Relaxed point defects in Gd2W4O15 (P21/c)

Each is one defect in a periodic cell, named by the atoms that it adds and removes. Nearby atoms may have rearranged, and its site needn't be the most stable one. Unless it was free, the lattice is the bulk crystal's, which may come from another functional.

One interstitial Cu atom (CuGd4O30W8, net moment 1 μB), relaxed in r2SCAN with the lattice free:
43
Lattice="6.7887 -0.0058 0.0118 -0.0082 9.7306 -0.0034 -2.8828 19.4611 10.4102" pbc="T T T"
W 3.944 2.503 0.119
Cu 6.157 6.298 0.5
O 1.628 6.372 0.902
O 3.945 8.056 1.024
O 3.036 3.676 1.086
O 4.793 11.081 1.201
W 0.335 10.715 1.591
O 0.329 12.499 1.563
O 2.065 10.379 1.899
O 5.871 5.367 2.075
Gd 1.408 4.579 2.393
Gd 4.002 9.539 2.861
O -0.476 9.934 2.961
O 3.385 15.186 3.331
W 5.07 15.601 3.625
O 4.992 7.599 3.829
O 0.564 15.893 4.043
O 2.346 8.489 4.112
O 1.479 12.954 4.233
O 3.722 11.199 4.425
O 5.36 14.543 5.139
W 1.417 17.098 5.105
W 2.529 12.093 5.375
O 0.216 17.975 6.048
O 2.518 16.291 6.244
O 1.544 20.724 6.338
O 3.377 13.3 6.421
W -1.108 13.697 6.787
O -1.077 21.678 6.804
O 0.59 14.118 7.013
O 4.342 19.284 7.477
Gd -0.12 19.678 7.595
Gd 2.561 24.584 8.064
O -1.902 24.148 8.191
O 1.791 18.803 8.549
W 3.546 18.542 8.876
O -0.924 18.086 9.237
O 3.445 26.437 9.197
O -0.029 21.094 9.444
O 0.847 25.505 9.359
O 2.236 22.832 9.528
W -0.047 26.687 10.311
O -2.829 19.551 10.402

One interstitial H atom (Gd8HO60W16, net moment 1 μB), relaxed in r2SCAN with the lattice free:
85
Lattice="-3.8796 0.0116 -10.3502 0.9667 -9.7929 20.7273 0.9555 9.7545 20.71" pbc="T T T"
O -3.567 -1.524 -4.253
O -2.017 -0.421 -1.575
O -3.014 -3.659 -1.073
H -2.227 -0.165 -0.661
W -2.89 2.53 0.106
O -2.89 -1.637 0.994
O -2.067 1.291 1.121
Gd -2.772 -0.229 2.855
O -0.495 0.327 3.04
W -1.781 -3.921 3.567
O -1.767 -2.165 3.647
O -3.14 1.52 4.303
O -1.477 -4.873 5.158
O -1.118 2.175 6.683
W -1.127 3.933 6.765
O -2.44 -0.281 7.334
Gd -0.13 0.237 7.486
O -1.899 -5.159 8.194
O -1.916 4.581 8.205
O -0.9 -1.329 9.164
O -0.086 1.666 9.33
W -0.079 -2.531 10.233
O -2.864 9.721 10.478
O -1.272 -3.406 11.204
O -1.213 6.38 11.195
O 0.055 3.64 11.449
O -2.607 -7.066 11.837
W -2.601 0.942 11.947
O -2.592 2.701 11.886
W -2.547 -8.825 12.004
O -0.902 0.554 12.196
Gd -1.605 -5.163 12.66
Gd -1.609 4.645 12.681
O 0.4 -4.306 13.643
O 0.394 5.446 13.684
O -2.361 -3.611 14.352
O -0.55 -1.295 14.436
O -2.366 6.188 14.371
O -1.457 -6.565 14.518
O -1.513 3.26 14.532
O -0.531 8.471 14.462
W -1.503 -2.42 15.406
W -1.469 7.339 15.437
W -0.435 2.391 15.636
W -0.413 -7.413 15.673
O -0.44 -3.275 16.537
O -0.381 6.456 16.518
O -1.378 -8.533 16.64
O -1.378 1.254 16.6
O 0.43 -6.214 16.727
O 0.428 3.555 16.71
O -2.343 4.368 17.346
O -2.34 -5.461 17.399
Gd -0.327 -4.672 18.399
Gd -0.355 5.09 18.41
O -1.07 -0.592 18.843
W 0.633 -0.957 19.107
O 0.646 -2.714 19.174
O 0.561 7.006 19.22
W 0.857 8.746 19.162
O -1.971 -3.663 19.683
O -0.758 3.31 19.827
O -0.726 -6.386 19.872
O 0.959 -0.023 20.701
W -1.921 2.433 20.828
O -1.933 -1.593 21.688
O -1.029 1.283 21.899
O -0.02 5.181 22.849
O -0.038 -4.646 22.876
Gd -1.799 -0.248 23.605
O 0.506 0.278 23.742
W -0.813 -3.97 24.307
O -0.799 -2.211 24.337
O -2.127 1.461 25.106
O -0.487 -4.907 25.906
O 1.191 -1.535 26.715
O -0.122 2.199 27.391
W -0.16 3.952 27.46
O -1.476 -0.176 28.091
Gd 0.825 0.232 28.152
O 0.028 -1.43 29.786
O 0.886 1.528 30.084
W 0.922 -2.535 30.94
O 1.024 3.573 32.135
O 0.122 0.616 33.04

One interstitial Cl atom (ClGd8O60W16, net moment 1 μB), relaxed in r2SCAN with the lattice free:
85
Lattice="-3.8858 0.0251 -10.3586 0.9657 -9.8007 20.7578 0.9826 9.6877 20.7042" pbc="T T T"
O -2.008 -0.423 -1.865
O -3.015 -3.621 -1.053
W -2.879 2.423 0.143
O -3.086 -1.708 1.104
O -1.973 1.173 1.107
Gd -2.759 -0.281 2.881
O -0.42 0.413 3.039
W -1.832 -3.961 3.676
O -1.856 -2.211 3.847
O -3.107 1.457 4.364
O -1.478 4.865 5.149
O 0.247 -1.502 6.048
O -1.133 2.19 6.73
W -1.135 3.948 6.753
O -2.472 -0.26 7.358
Gd -0.152 0.238 7.498
O -1.928 -5.224 8.241
O -1.902 4.651 8.179
O -0.923 -1.339 9.152
O -0.12 1.599 9.394
O -2.754 -9.245 10
W -0.161 -2.562 10.24
O -2.895 -0.079 10.41
O -1.191 6.107 11.032
O -1.389 -3.485 11.118
O 0.108 3.464 11.577
W -2.577 -8.795 11.823
O -2.664 -7.05 11.886
O -2.6 2.666 11.905
W -2.582 0.906 11.983
O -0.88 0.551 12.269
Gd -1.631 -5.129 12.692
Gd -1.603 4.586 12.706
O 0.36 -4.359 13.726
O 0.374 5.462 13.683
O -2.382 -3.606 14.372
O -2.358 6.105 14.426
O -0.558 8.44 14.412
O -1.549 -6.522 14.548
O -0.57 -1.301 14.467
O -1.471 3.176 14.553
W -1.486 -2.454 15.438
W -1.475 7.317 15.426
W -0.483 -7.398 15.659
W -0.409 2.326 15.686
O -0.396 -3.335 16.522
O -1.439 -8.532 16.61
O -0.397 6.479 16.558
O 0.392 -6.257 16.749
O -1.37 1.201 16.65
O 0.428 3.527 16.745
O -2.35 -5.452 17.382
O -2.326 4.228 17.424
Gd -0.339 -4.711 18.411
Gd -0.322 5.116 18.438
O -1.059 -0.613 18.923
O 0.659 -2.747 19.144
W 0.648 -0.99 19.141
W 0.678 8.857 19.054
O 0.587 7.1 19.259
O -1.976 -3.578 19.554
O -0.802 -6.417 19.916
O -0.663 3.395 19.943
W -1.858 2.458 20.85
O -2.008 -1.754 21.781
O -1.017 1.241 21.891
Cl 0.913 8.149 22.349
O -0.06 -4.632 22.897
O -0.031 5.138 22.934
Gd -1.821 -0.291 23.574
O 0.491 0.232 23.764
W -0.837 -3.965 24.33
O -0.806 -2.207 24.395
O -2.204 1.436 25.025
O -0.49 4.731 25.926
O 1.238 -1.61 26.806
O -0.162 2.055 27.435
W -0.135 3.811 27.522
O -1.477 -0.475 27.936
Gd 0.847 0.14 28.231
O 0.008 -1.377 29.934
O 1.02 1.603 30.019
W 0.881 -2.61 30.936
O 1.023 3.518 32.179
O 0.112 0.615 32.82

One interstitial F atom (FGd8O60W16, net moment 1 μB), relaxed in r2SCAN with the lattice free:
85
Lattice="-3.8835 -0.0323 -10.3489 0.9786 -9.6752 20.6804 0.9777 9.8063 20.7389" pbc="T T T"
O -2.031 -0.605 -1.85
O -2.972 -3.607 -1.098
W -2.887 2.475 0.119
O -2.869 -1.631 1.006
O -2.01 1.28 1.146
Gd -2.76 -0.22 2.86
O -0.46 0.352 3.013
W -1.809 -3.918 3.566
O -1.772 -2.161 3.645
O -3.155 1.479 4.355
O -1.468 -4.862 5.153
O 0.175 -1.454 5.993
O -1.09 2.244 6.615
W -1.137 3.993 6.845
O -2.453 -0.22 7.328
Gd -0.147 0.288 7.462
O -1.897 -5.128 8.194
O -1.924 4.483 8.343
O -0.91 -1.264 9.164
O -0.072 1.672 9.326
W -0.046 -2.453 10.222
O -2.902 0.043 10.355
O -2.904 9.697 10.411
O -1.219 -3.358 11.185
O -1.178 6.408 11.276
O 0.066 3.626 11.469
O -2.557 -7.017 11.695
W -2.562 -8.765 11.89
O -2.6 2.731 11.917
W -2.578 0.972 11.953
O -0.869 0.617 12.19
Gd -1.647 -5.106 12.652
Gd -1.6 4.658 12.702
O 0.373 -4.243 13.643
O 0.463 5.379 13.753
O -2.397 -3.574 14.346
O -0.569 -1.261 14.392
O -2.34 6.215 14.375
O -1.334 -6.525 14.452
O -0.547 8.524 14.48
O -1.507 3.277 14.56
W -1.51 -2.372 15.385
W -1.528 7.418 15.447
W -0.34 -7.356 15.646
W -0.422 2.433 15.678
O -0.424 -3.212 16.5
O -1.344 -8.455 16.595
O -0.485 6.572 16.596
O 0.449 -6.137 16.721
O -1.368 1.322 16.668
O 0.447 3.627 16.722
O -2.338 -5.333 17.416
O -2.326 4.367 17.386
Gd -0.325 -4.575 18.39
Gd -0.339 5.144 18.424
O -1.043 -0.512 18.875
O 0.674 -2.632 19.149
W 0.666 -0.874 19.111
W 0.646 8.825 19.147
O 0.678 7.067 19.199
O -1.966 -3.548 19.65
O -0.718 -6.302 19.851
O -0.743 3.414 19.876
W -1.913 2.527 20.861
O -1.839 -1.537 21.723
O -1.021 1.363 21.919
O -0.05 -4.009 22.564
O -0.021 5.229 22.884
Gd -1.782 -0.164 23.59
O 0.536 0.299 23.725
F 0.045 -5.708 23.993
W -0.773 -3.903 24.37
O -0.832 -2.154 24.401
O -2.026 1.508 25.132
O -0.579 -4.441 26.169
O 1.227 -1.419 26.712
O -0.134 2.257 27.447
W -0.144 4.015 27.495
O -1.461 -0.205 28.06
Gd 0.847 0.307 28.215
O 0.095 -1.232 29.893
O 0.903 1.687 30.097
W 0.973 -2.385 30.967
O 1.04 3.695 32.187
O 0.117 0.682 32.923

One interstitial N atom (Gd8NO60W16, net moment 1 μB), relaxed in r2SCAN with the lattice free:
85
Lattice="-3.9539 -0.0366 -10.3704 1.0461 -9.6677 20.7008 1.0785 9.792 20.7563" pbc="T T T"
O -2.023 -0.54 -1.909
O -3.008 -3.575 -1.127
W -2.86 2.456 0.092
O -2.924 -1.637 0.995
O -2.025 1.24 1.132
Gd -2.812 -0.271 2.857
O -0.489 0.198 2.982
W -1.606 -3.961 3.628
O -2.992 -5.407 3.697
O -1.884 -2.213 3.718
O -3.162 1.545 4.256
O -1.259 -4.626 5.394
O 0.252 -1.419 5.976
O -1.083 2.222 6.659
W -1.087 3.976 6.764
O -2.4 -0.195 7.299
Gd -0.076 0.309 7.462
O -1.897 4.59 8.204
O -1.921 -5.217 8.267
O -0.856 -1.231 9.146
O -0.003 1.68 9.333
W -0.027 -2.431 10.211
O -1.246 -3.323 11.135
O -1.127 6.404 11.189
O -0.005 -6.095 11.356
O 0.175 3.622 11.464
W -2.607 -8.803 11.9
O -2.66 -7.045 11.859
W -2.547 0.97 11.909
O -2.523 2.729 11.862
O -0.855 0.568 12.169
Gd -1.707 -5.074 12.558
Gd -1.479 4.662 12.639
N 0.448 -4.273 13.492
O 0.44 5.522 13.737
O -2.383 -3.506 14.27
O -2.335 6.283 14.29
O -0.578 -1.199 14.417
O -1.538 -6.374 14.494
O -0.464 8.528 14.481
O -1.452 3.355 14.553
W -1.513 -2.356 15.363
W -1.457 7.416 15.412
W -0.394 -7.197 15.582
W -0.368 2.458 15.636
O -0.421 -3.238 16.442
O -0.445 6.514 16.547
O -1.329 -8.314 16.578
O -1.312 1.302 16.574
O 0.496 -6.074 16.691
O 0.502 3.609 16.721
O -2.303 -5.337 17.369
O -2.233 4.233 17.571
Gd -0.25 -4.571 18.355
Gd -0.25 5.15 18.427
O -0.957 -0.504 18.796
O 0.78 -2.614 19.077
W 0.745 -0.854 19.071
W 0.754 8.861 19.107
O 0.758 7.104 19.163
O -1.885 -3.512 19.603
O -0.634 -6.316 19.83
O -0.618 3.481 19.943
O 1.035 0.077 20.687
W -1.849 2.564 20.818
O -1.818 -1.511 21.686
O -0.989 1.412 21.904
O -0.022 -4.479 22.83
O 0.195 5.262 22.889
Gd -1.734 -0.118 23.559
O 0.594 0.362 23.704
W -0.759 -3.811 24.29
O -0.746 -2.058 24.351
O -0.41 -4.729 25.892
O 1.277 -1.45 26.741
O -0.043 2.257 27.343
W 0.016 4.004 27.59
O -1.349 -0.19 28.015
Gd 0.962 0.335 28.165
O 0.212 -1.202 29.854
O 1.112 1.724 30.01
W 1.093 -2.354 30.927
O -1.816 0.074 31.042
O 0.179 0.651 32.915
O 1.812 1.617 35.386

One interstitial Al atom (AlGd8O60W16, net moment 1 μB), relaxed in r2SCAN with the lattice free:
85
Lattice="-3.8148 -0.0539 -10.2903 0.8135 -9.6487 20.5956 0.863 9.8306 20.6763" pbc="T T T"
O -3.805 -0.066 -10.241
O -3.547 -1.677 -4.19
O -2.485 1.185 -4.175
O -1.998 -0.459 -1.837
W -2.859 2.508 0.085
W -2.921 -3.687 1.242
O -2.87 -1.697 1.165
O -2.09 1.301 1.188
Gd -2.734 -0.188 2.925
O -0.455 0.412 3.027
W -1.62 -3.711 3.516
O -1.735 -2.001 3.879
O -1.71 -4.88 5.087
O -1.47 4.811 5.149
O -1.287 2.126 6.711
W -1.246 3.881 6.782
O -2.504 -0.448 7.063
Gd -0.252 0.187 7.474
O -2.047 -5.092 8.092
O -2.008 4.552 8.23
O -1.232 -1.004 9.233
O -0.116 1.716 9.258
Al -0.716 -1.454 10.822
O -1.284 6.455 11.164
O -1.057 -3.123 11.319
O 0.01 3.721 11.313
O -2.675 -6.934 11.711
W -2.658 -8.688 11.877
O -1.153 -0.005 11.851
W -2.816 0.819 11.85
O -2.435 2.529 11.901
Gd -1.682 4.65 12.543
Gd -1.752 -4.962 12.585
O 0.378 -4.272 13.397
O 0.255 5.432 13.631
O -2.5 -3.436 14.244
O -2.502 6.181 14.282
O -1.617 -6.417 14.372
O -0.641 -1.156 14.384
O 0.521 1.713 14.427
O -0.737 8.525 14.41
O -1.749 3.424 14.531
W -1.663 -2.254 15.323
W -1.582 7.332 15.39
W -0.638 -7.334 15.543
W -0.597 2.534 15.536
O -0.651 -3.178 16.434
O -0.407 6.486 16.387
O -1.466 1.347 16.498
O 0.292 3.665 16.622
O 0.171 -6.219 16.682
O -2.546 -5.461 17.345
O -2.474 4.652 17.343
Gd -0.519 -4.589 18.264
Gd -0.449 5.223 18.395
O -1.125 -0.497 18.658
W 0.604 -0.929 18.885
O 0.586 7.23 18.932
O 0.499 -2.669 19.018
W 0.564 8.98 19.051
O -2.14 -3.504 19.558
O -0.802 -6.305 19.749
O -0.78 3.242 19.706
O -1.52 5.857 20.212
O 0.519 0.127 20.551
W -1.988 2.588 20.788
O -2.043 -1.5 21.671
O -1.143 1.506 21.981
O -0.106 5.328 22.601
O -0.246 -4.436 22.743
Gd -2.006 -0.158 23.578
O 0.33 0.21 23.63
W -1.053 -3.862 24.206
O -1.1 -2.116 24.376
O -2.35 1.543 25.031
O 0.962 -1.297 26.562
O -0.189 2.401 27.3
W -0.324 4.158 27.342
O -1.653 0.038 27.974
Gd 0.701 0.415 28.085
O -0.117 -1.121 29.749
O 0.699 1.741 30.071
W 0.734 -2.31 30.809
O 1.007 3.994 31.95
O -0.091 0.804 32.831
